Relaxed surfaces of TaW7 (P4/mmm)

Miller indices refer to the conventional cell with roughly a = 4.5 Å, c = 6.4 Å. A slab's termination, or an adsorbate's site, needn't be the most stable one. Unless it was free, the lattice is the bulk crystal's, which may come from another functional.

A (112) slab with CO added as an adsorbate (1 C, 1 O, 4 Ta and 28 W atoms), relaxed in r2SCAN with the first 16 atoms held:
34
Lattice="6.3605 0 0 0 9.0046 0 0 0 21.6753" pbc="T T F"
Ta 0 4.524 6.179
W 0 0.008 6.296
W 3.18 0.017 6.32
W 1.595 2.244 6.276
W 4.766 2.244 6.276
W 3.18 4.515 6.306
W 1.613 6.789 6.296
W 4.748 6.789 6.296
W 0 2.282 8.437
W 0 6.755 8.447
W 1.586 0.003 8.457
W 4.775 0.003 8.457
Ta 3.18 2.269 8.471
W 1.586 4.53 8.458
W 4.775 4.53 8.458
W 3.18 6.767 8.466
Ta 0.001 0.009 10.728
W 1.599 2.278 10.72
W 4.774 2.287 10.709
W 3.178 4.537 10.726
W 6.358 4.532 10.718
W 1.593 6.759 10.713
W 4.748 6.751 10.666
W 3.18 0.014 10.757
W 4.78 0.087 12.877
W 0.037 2.266 12.851
W 3.202 2.325 12.883
W 1.574 4.481 12.894
W 4.786 4.501 12.889
W 6.346 6.765 12.919
W 1.64 0.098 12.986
Ta 3.2 6.771 12.998
C 1.267 7.236 14.304
O 2.291 7.789 14.84

A (112) slab with CO added as an adsorbate (1 C, 1 O, 4 Ta and 28 W atoms), relaxed in r2SCAN with the first 16 atoms held:
34
Lattice="6.3605 0 0 0 9.0046 0 0 0 21.6753" pbc="T T F"
Ta 0 4.524 6.179
W 0 0.008 6.296
W 3.18 0.017 6.32
W 1.595 2.244 6.276
W 4.766 2.244 6.276
W 3.18 4.515 6.306
W 1.613 6.789 6.296
W 4.748 6.789 6.296
W 0 2.282 8.437
W 0 6.755 8.447
W 1.586 0.003 8.457
W 4.775 0.003 8.457
Ta 3.18 2.269 8.471
W 1.586 4.53 8.458
W 4.775 4.53 8.458
W 3.18 6.767 8.466
Ta 6.348 0.027 10.69
W 1.593 2.273 10.725
W 4.762 2.287 10.707
W 0.008 4.521 10.699
W 3.189 4.541 10.733
W 4.78 6.746 10.717
W 1.605 6.768 10.736
W 3.185 8.997 10.749
W 6.33 6.749 12.844
W 4.782 0.076 12.862
W 3.172 2.296 12.881
W 6.348 2.293 12.866
W 1.571 4.482 12.874
W 4.804 4.471 12.891
W 1.575 0.058 12.992
Ta 3.202 6.714 13.112
C 2.097 8.031 14.568
O 2.691 7.206 15.251

A (001) slab (2 Ta and 14 W atoms), relaxed in r2SCAN with the first 8 atoms held:
16
Lattice="4.4976 0 0 0 4.4976 0 0 0 26.0388" pbc="T T F"
W 2.249 0 10.606
W 0 2.249 10.606
Ta 0 0 12.215
W 2.249 2.249 12.215
W 2.249 0 13.824
W 0 2.249 13.824
W 0 0 15.402
W 2.249 2.249 15.402
W 2.249 0 7.602
W 0 2.249 7.602
W 0 0 9.005
W 2.249 2.249 8.994
W 2.249 0 17.009
W 0 2.249 17.009
W 2.249 2.249 18.365
Ta 0 0 18.577

A (212) slab (7 Ta and 49 W atoms), relaxed in r2SCAN with the first 24 atoms held:
56
Lattice="7.8009 0 0 -2.5931 9.7169 0 0 0 25.9726" pbc="T T F"
W 1.3 0.347 10.852
Ta 2.615 2.78 10.86
W 3.929 5.212 10.868
W 5.219 7.638 10.86
W 6.515 0.698 11.711
W 0.004 3.124 11.702
W 1.318 5.556 11.711
W 2.633 7.989 11.719
W 3.929 1.049 12.569
W 5.219 3.474 12.561
W -1.293 5.9 12.553
Ta 0.022 8.333 12.561
W 1.318 1.393 13.412
W 2.633 3.825 13.42
W 3.922 6.251 13.412
W 5.212 8.677 13.403
W 6.508 1.737 14.254
Ta 0.022 4.169 14.262
W 1.336 6.602 14.27
W 2.626 9.028 14.262
W 3.922 2.088 15.112
W 5.212 4.513 15.104
W -1.275 6.946 15.112
W 0.04 9.379 15.121
Ta 5.238 1.501 7.56
W 1.243 8.796 7.645
W 6.535 3.94 7.664
W -0.003 6.365 7.668
W 2.612 1.791 8.37
W 3.952 4.197 8.415
W 5.291 6.654 8.396
W -1.268 9.095 8.401
W 0.018 2.064 9.14
W 1.315 4.478 9.117
Ta 2.636 6.899 9.083
W 3.934 9.354 9.144
W 3.929 0.014 10.004
W 5.232 2.434 10.019
W -1.271 4.861 10.024
W 0.028 7.293 10.016
Ta 0.002 0.007 15.949
W 1.328 2.438 15.961
W 2.633 4.867 15.962
W 3.914 7.28 15.957
W 6.511 2.801 16.834
W 0.032 5.231 16.843
W 1.321 7.662 16.834
W 5.202 0.37 16.852
W 2.586 0.647 17.554
W 3.887 3.042 17.568
W -1.282 7.948 17.575
Ta 5.225 5.479 17.677
W 0.029 0.986 18.34
W 1.32 3.37 18.316
W 2.593 5.819 18.317
W 3.934 8.226 18.301

A (214) slab (9 Ta and 63 W atoms), relaxed in r2SCAN with the first 32 atoms held:
72
Lattice="10.0569 0 0 4.0228 10.2643 0 0 0 25.5409" pbc="T T F"
W 3.017 1.771 10.573
W 4.023 4.327 10.585
W 5.028 6.884 10.597
Ta 6.034 9.46 10.585
W 6.034 2.559 11.197
W 7.04 5.116 11.209
W 8.046 7.672 11.221
W 9.051 10.248 11.209
Ta 8.046 0.772 11.834
W 9.051 3.347 11.822
W 10.057 5.904 11.834
W 11.063 8.46 11.846
W 2.011 4.136 12.446
W 1.006 1.56 12.458
W 3.017 6.692 12.458
W 4.023 9.249 12.47
Ta 4.023 2.348 13.083
W 5.028 4.924 13.071
W 6.034 7.481 13.083
W 7.04 10.037 13.095
W 6.034 0.561 13.719
W 7.04 3.137 13.707
W 8.046 5.712 13.695
W 9.051 8.269 13.707
W 9.051 1.349 14.344
Ta 10.057 3.925 14.332
W 11.063 6.501 14.32
W 12.068 9.057 14.332
W 4.023 7.289 14.944
W 2.011 2.138 14.968
W 3.017 4.713 14.956
W 5.028 9.845 14.956
W 12.197 8.128 7.636
W 9.158 0.424 7.657
W 10.147 2.988 7.667
W 11.179 5.55 7.671
Ta 4.085 6.322 8.087
W 2.027 1.216 8.197
W 3.03 3.744 8.188
W 5.058 8.925 8.163
W 5.024 1.985 8.787
W 6.052 4.525 8.797
W 7.029 7.105 8.807
W 8.02 9.715 8.764
W 7.017 0.209 9.292
W 8.022 2.756 9.322
W 9.015 5.299 9.31
Ta 10.012 7.883 9.273
W 10.056 0.98 9.962
W 11.06 3.545 9.979
W 12.072 6.101 9.975
W 13.075 8.656 9.963
W 4.02 0.359 15.576
W 5.028 2.924 15.571
Ta 6.044 5.501 15.553
W 7.044 8.077 15.556
W 7.07 1.143 16.228
W 8.071 3.699 16.245
W 9.081 6.283 16.225
W 10.076 8.863 16.203
W 10.073 1.928 16.742
W 11.07 4.48 16.777
W 13.099 9.652 16.753
Ta 12.063 7.074 16.855
W 5.026 7.832 17.338
W 1.976 0.147 17.362
W 2.992 2.691 17.359
W 4.005 5.238 17.367
W 4.943 0.953 17.875
W 5.935 3.492 17.863
W 6.959 6.05 17.898
Ta 7.976 8.591 17.967

A (213) slab (8 Ta and 56 W atoms), relaxed in r2SCAN with the first 24 atoms held:
64
Lattice="9.0046 0 0 2.2464 9.8028 0 0 0 26.2307" pbc="T T F"
W 2.265 4.64 11.102
W 6.768 4.64 11.102
W 4.527 6.185 11.477
W 9.008 6.19 11.456
Ta 2.265 7.735 11.832
W 6.768 7.735 11.832
W 4.527 9.28 12.208
W 9.008 9.285 12.186
W 4.521 1.027 12.562
W 9.023 1.027 12.562
W 2.281 2.573 12.938
W 6.761 2.578 12.917
W 4.521 4.123 13.293
Ta 9.023 4.123 13.293
W 6.761 5.673 13.647
W 2.281 5.668 13.668
W 4.521 7.218 14.023
W 9.023 7.218 14.023
W 2.281 8.763 14.399
W 6.761 8.768 14.377
W 2.275 0.51 14.753
Ta 6.777 0.51 14.753
W 4.515 2.061 15.108
W 9.039 2.056 15.129
Ta 6.754 8.874 7.606
W 2.274 8.903 7.69
W 2.238 0.57 7.951
W 6.794 0.581 7.971
W 4.517 2.079 8.313
W 9.018 2.095 8.314
W 2.238 3.625 8.619
W 6.791 3.609 8.627
Ta 4.518 5.178 8.87
W 9.015 5.163 8.981
W 2.245 6.712 9.295
W 6.783 6.706 9.327
W 4.521 8.227 9.587
W 9.01 8.23 9.586
W 0.005 0.006 10.015
W 4.528 0.002 10.025
Ta 2.268 1.549 10.389
W 6.768 1.552 10.38
W 4.527 3.114 10.746
W 9.01 3.11 10.738
W 2.286 3.588 15.486
W 6.764 3.584 15.491
W 4.513 5.138 15.846
W 9.038 5.14 15.853
W 2.277 6.689 16.2
Ta 6.771 6.695 16.185
W 4.518 8.288 16.649
W 9.032 8.276 16.66
W 4.527 0 16.908
W 2.273 9.796 16.904
W 2.259 1.518 17.229
W 6.797 1.531 17.258
W 9.037 3.073 17.591
Ta 4.518 3.053 17.699
W 2.249 4.617 17.93
W 6.802 4.608 17.937
W 4.529 6.127 18.247
W 9.023 6.133 18.246
W 2.282 7.587 18.524
W 6.766 7.605 18.554

A (210) slab (6 Ta and 42 W atoms), relaxed in r2SCAN with the first 16 atoms held:
48
Lattice="6.3739 0 0 0 10.0569 0 0 0 25.9626" pbc="T T F"
W 1.609 0 11.473
W 4.765 0 11.473
W 0 5.028 11.473
W 3.187 5.028 11.473
W 1.609 3.017 12.478
W 4.765 3.017 12.478
Ta 0 8.046 12.478
W 3.187 8.046 12.478
W 0 1.006 13.484
W 3.187 1.006 13.484
W 1.609 6.034 13.484
W 4.765 6.034 13.484
Ta 0 4.023 14.49
W 3.187 4.023 14.49
W 1.609 9.051 14.49
W 4.765 9.051 14.49
W 1.648 8.056 7.648
W 4.726 8.056 7.648
W 0 2.92 7.654
W 3.187 2.932 7.658
W 1.601 1.048 8.446
W 4.772 1.048 8.446
Ta 0 6.072 8.374
W 3.187 6.118 8.495
W 1.606 4.036 9.43
W 4.768 4.036 9.43
W 0 9.056 9.448
W 3.187 9.074 9.458
Ta 0 2.011 10.482
W 3.187 2.006 10.496
W 1.606 7.03 10.474
W 4.768 7.03 10.474
W 1.611 2.011 15.478
W 4.763 2.011 15.478
W 0 7.035 15.495
W 3.187 7.047 15.468
W 1.603 5.018 16.526
W 4.771 5.018 16.526
Ta 0 10.042 16.539
W 3.187 10.047 16.521
W 0 2.967 17.497
W 3.187 2.973 17.487
W 1.615 7.998 17.496
W 4.758 7.998 17.496
W 1.631 1.114 18.328
W 4.742 1.114 18.328
W 3.187 6.152 18.3
Ta 0 6.05 18.409

A (114) slab (8 Ta and 56 W atoms), relaxed in r2SCAN:
64
Lattice="6.3605 0 0 0 14.2286 0 0 0 26.2695" pbc="T T F"
W 1.587 13.632 7.672
W 4.773 13.632 7.672
W 3.18 1.394 8.238
W 0 1.392 8.252
Ta 0 8.551 8.255
W 3.18 8.732 8.33
W 1.584 3.508 8.91
W 4.776 3.508 8.91
W 1.592 10.653 8.889
W 4.768 10.653 8.889
Ta 3.18 5.714 9.467
W 0 5.652 9.616
W 0 12.804 9.564
W 3.18 12.808 9.577
W 1.591 0.731 10.328
W 4.77 0.731 10.328
W 1.589 7.827 10.267
W 4.772 7.827 10.267
Ta 0 2.87 11.024
W 3.18 2.887 10.994
W 0 9.965 10.995
W 3.18 9.983 11.01
W 1.597 5.016 11.704
W 4.764 5.016 11.704
W 1.589 12.104 11.706
W 4.771 12.104 11.706
W 0 0.015 12.439
Ta 3.18 0.021 12.439
W 0 7.125 12.432
W 3.18 7.125 12.407
W 1.59 9.242 13.099
W 4.77 9.242 13.099
W 1.59 2.167 13.171
W 4.771 2.167 13.171
W 3.18 4.284 13.837
Ta 0 11.388 13.831
W 3.18 11.394 13.83
W 0 4.284 13.862
W 1.583 6.393 14.566
W 4.777 6.393 14.566
W 1.591 13.534 14.563
W 4.77 13.534 14.563
Ta 3.18 8.54 15.245
W 0 1.426 15.259
W 3.18 1.444 15.274
W 0 8.522 15.275
W 1.589 10.678 15.941
W 4.771 10.678 15.941
W 1.592 3.582 16.002
W 4.769 3.582 16.002
W 3.18 5.757 16.654
W 0 12.83 16.692
W 3.18 12.834 16.705
Ta 0 5.695 16.802
W 1.588 0.756 17.381
W 4.773 0.756 17.381
W 1.596 7.901 17.36
W 4.765 7.901 17.36
W 0 2.677 17.94
Ta 3.18 2.858 18.015
W 0 10.015 18.031
W 3.18 10.017 18.017
W 1.593 12.006 18.597
W 4.767 12.006 18.597

A (211) slab (12 Ta and 84 W atoms), relaxed in r2SCAN:
96
Lattice="9.0046 0 0 -4.474 14.9296 0 0 0 26.4088" pbc="T T F"
Ta 4.516 6.741 7.596
W 2.26 14.269 7.679
W 2.346 1.938 8.122
W 6.68 1.927 8.101
W -0.115 9.399 8.114
W 4.575 9.423 8.109
W 2.307 4.69 8.567
W 6.716 4.694 8.561
W 0.001 12.129 8.557
W 4.494 12.163 8.568
W 2.287 7.42 8.943
W 6.76 7.437 8.895
W 0.05 14.878 8.886
W 4.485 14.896 8.93
Ta 0.013 2.7 9.291
Ta 2.243 10.162 9.302
W 4.492 2.669 9.379
W -2.239 10.159 9.371
W 0.016 5.44 9.775
W 4.504 5.399 9.844
W -2.242 12.89 9.784
W 2.262 12.895 9.824
W 2.242 0.683 10.308
W 0.003 8.147 10.309
W 4.505 8.152 10.324
W 6.753 0.693 10.352
W 2.256 3.418 10.808
W 6.759 3.394 10.814
W 0.008 10.86 10.811
W 4.506 10.897 10.808
W 2.251 6.125 11.302
Ta 6.767 6.118 11.299
Ta 0.005 13.579 11.292
W 4.526 13.593 11.311
W -0.007 1.361 11.765
W 4.502 1.365 11.774
W -2.227 8.84 11.765
W 2.237 8.823 11.778
W 0.005 4.074 12.22
W -2.236 11.537 12.232
W 4.499 4.064 12.261
W 2.259 11.528 12.25
W 0.014 6.783 12.722
W 4.496 6.769 12.729
W -2.247 14.23 12.726
W 2.286 14.249 12.726
Ta 2.242 2.023 13.199
W 6.758 2.036 13.212
W 0 9.485 13.197
Ta 4.516 9.498 13.21
W 6.744 4.738 13.687
W 2.262 4.752 13.68
W -0.002 12.202 13.683
W 4.531 12.221 13.683
W 2.26 7.457 14.148
W 6.753 7.447 14.189
W 0.025 14.923 14.158
W 4.52 14.913 14.177
W -0.019 2.681 14.643
W 4.521 2.698 14.631
W -2.239 10.16 14.644
W 2.256 10.156 14.635
Ta -0.009 5.403 15.11
W 4.507 5.396 15.107
W -2.241 12.858 15.098
Ta 2.279 12.872 15.116
W 2.252 0.624 15.601
W 6.75 0.661 15.598
W -0.001 8.127 15.595
W 4.502 8.103 15.601
W 2.253 3.369 16.084
W 6.755 3.374 16.1
W 0.005 10.828 16.057
W 4.517 10.838 16.101
W 2.254 6.122 16.564
W 6.743 6.081 16.634
W 0.022 13.556 16.585
W 4.526 13.561 16.625
W -0.007 1.362 17.038
W 2.266 8.852 17.03
Ta 4.515 1.359 17.107
Ta -2.259 8.821 17.118
W -0.002 4.084 17.514
W 4.471 4.101 17.466
W -2.201 11.555 17.479
W 2.234 11.572 17.523
W 0.042 6.827 17.848
W 4.451 6.831 17.841
W -2.21 14.288 17.841
W 2.283 14.321 17.852
W 2.183 2.098 18.299
W 6.873 2.122 18.295
W 0.079 9.594 18.308
W 4.413 9.583 18.287
W 0.024 12.181 18.729
Ta 2.242 4.78 18.813

A (111) slab (8 Ta and 56 W atoms), relaxed in r2SCAN:
64
Lattice="6.3605 0 0 0 14.2465 0 0 0 26.2828" pbc="T T F"
W 0 1.323 7.687
W 3.18 1.292 7.668
W 1.604 13.595 8.241
W 4.757 13.595 8.241
W 1.522 6.409 8.351
W 4.838 6.409 8.351
Ta 3.18 4.357 8.793
Ta 0 11.394 8.826
W 0 4.374 8.92
W 3.18 11.452 8.962
W 1.592 2.159 9.559
W 4.769 2.159 9.559
W 1.605 9.263 9.587
W 4.755 9.263 9.587
W 3.18 7.146 10.285
W 0 7.163 10.299
W 0 14.229 10.341
W 3.18 0 10.352
W 1.597 5.009 11.021
W 4.763 5.009 11.021
W 1.583 12.121 11.001
W 4.778 12.121 11.001
Ta 0 2.859 11.725
W 3.18 2.865 11.714
W 0 9.978 11.688
Ta 3.18 9.974 11.709
W 1.59 0.715 12.429
W 4.77 0.715 12.429
W 1.591 7.836 12.446
W 4.769 7.836 12.446
W 0 5.721 13.125
W 3.18 5.724 13.128
W 0 12.83 13.154
W 3.18 12.833 13.158
W 1.589 10.718 13.837
W 4.772 10.718 13.837
W 1.59 3.592 13.854
W 4.77 3.592 13.854
W 0 1.442 14.568
Ta 3.18 1.449 14.558
Ta 0 8.579 14.574
W 3.18 8.576 14.595
W 1.598 6.433 15.282
W 4.763 6.433 15.282
W 1.583 13.545 15.262
W 4.777 13.545 15.262
W 0 4.307 15.931
W 3.18 4.325 15.942
W 0 11.408 15.998
W 3.18 11.391 15.984
W 1.589 2.148 16.724
W 4.772 2.148 16.724
W 1.575 9.291 16.696
W 4.785 9.291 16.696
W 0 7.102 17.321
W 3.18 14.18 17.362
Ta 3.18 7.16 17.457
Ta 0 14.196 17.49
W 1.658 12.144 17.932
W 4.703 12.144 17.932
W 1.577 4.958 18.042
W 4.784 4.958 18.042
W 0 3.015 18.614
W 3.18 2.984 18.596
